Relaxed crystal structures

MgGa2O4 (P4122), relaxed in HSE06:
{"group": "P4_122", "cell": {"a": 5.849, "c": 8.264}, "sites": [["Mg", "4a", 0, 0.2447, 0], ["Ga", "4b", 0.5, 0.2426, 0], ["Ga", "4c", 0.2534, 0.2534, 0.375], ["O", "8d", 0.9895, 0.7419, 0.2509], ["O", "8d", 0.5135, 0.2582, 0.2399]]}

MgGa2O4 (R-3), relaxed in HSE06:
{"group": "R-3", "cell": {"a": 14.202, "c": 9.525}, "sites": [["Mg", "18f", 0.1908, 0.9772, 0.7512], ["Ga", "18f", 0.1927, 0.9816, 0.4164], ["Ga", "18f", 0.1927, 0.9767, 0.0831], ["O", "18f", 0.2061, 0.1227, 0.7496], ["O", "18f", 0.3383, 0.002, 0.7497], ["O", "18f", 0.1171, 0.9025, 0.9252], ["O", "18f", 0.1197, 0.9086, 0.5754]]}
